Relaxed structures: I41/amd Sn(110) on P-4m2 Si3Ge(210) [diamond structure (310)]

10 cells of Sn(110) on 3 of Si3Ge(210), with [1-10] along [1-20]; the film is strained by +4.8% and +3.5% in the plane and −2.9% along its normal. The learned potential PET-MAD placed the film on the substrate, for up to three pairs of terminations. DFT then relaxed up to 6 Å on each side of the interface, with the rest of the substrate held and the rest of the film rigid, and the same atoms of each slab alone.

The strained slab of I41/amd Sn(110) alone (Sn60), relaxed in r2SCAN+rVV10:
60
Lattice="0 8.6493 0 -16.4879 0 0 0 0 24" pbc="T T F"
Sn -14.567 3.655 6.613
Sn -8.913 4.542 6.58
Sn -13.359 6.504 6.8
Sn -9.306 1.309 6.965
Sn -6.041 1.946 7.164
Sn -10.487 7.168 7.273
Sn -11.6 3.525 7.531
Sn -3.043 2.639 7.695
Sn -4.895 6.705 8.546
Sn -15.43 7.757 8.63
Sn -6.71 4.411 8.676
Sn -14.149 1.79 8.961
Sn -16.106 4.785 8.977
Sn -11.258 0.929 9.347
Sn -1.235 0.893 9.319
Sn -2.568 5.136 9.351
Sn -9.557 5.273 9.52
Sn -7.849 1.022 9.577
Sn -12.888 5.463 9.566
Sn -4.619 0.958 9.689
Sn -10.177 2.944 11.349
Sn -0.153 2.885 11.277
Sn -1.869 7.413 11.349
Sn -6.755 3.126 11.386
Sn -5.369 7.203 11.439
Sn -11.727 7.43 11.45
Sn -8.446 7.368 11.356
Sn -13.377 3.079 11.492
Sn -3.425 3.159 11.45
Sn -15.085 7.373 11.535
Sn -16.003 0.822 13.418
Sn -12.706 0.822 13.418
Sn -9.408 0.822 13.418
Sn -6.11 0.822 13.418
Sn -2.813 0.822 13.418
Sn -14.354 5.146 13.418
Sn -11.057 5.146 13.418
Sn -7.759 5.146 13.418
Sn -4.462 5.146 13.418
Sn -1.164 5.146 13.418
Sn -15.188 2.986 15.487
Sn -11.89 2.986 15.487
Sn -8.593 2.986 15.487
Sn -5.295 2.986 15.487
Sn -1.998 2.986 15.487
Sn -13.539 7.31 15.487
Sn -10.242 7.31 15.487
Sn -6.944 7.31 15.487
Sn -3.646 7.31 15.487
Sn -0.349 7.31 15.487
Sn -14.383 0.814 17.368
Sn -11.085 0.814 17.368
Sn -7.788 0.814 17.368
Sn -4.49 0.814 17.368
Sn -1.192 0.814 17.368
Sn -16.032 5.139 17.368
Sn -12.734 5.139 17.368
Sn -9.436 5.139 17.368
Sn -6.139 5.139 17.368
Sn -2.841 5.139 17.368
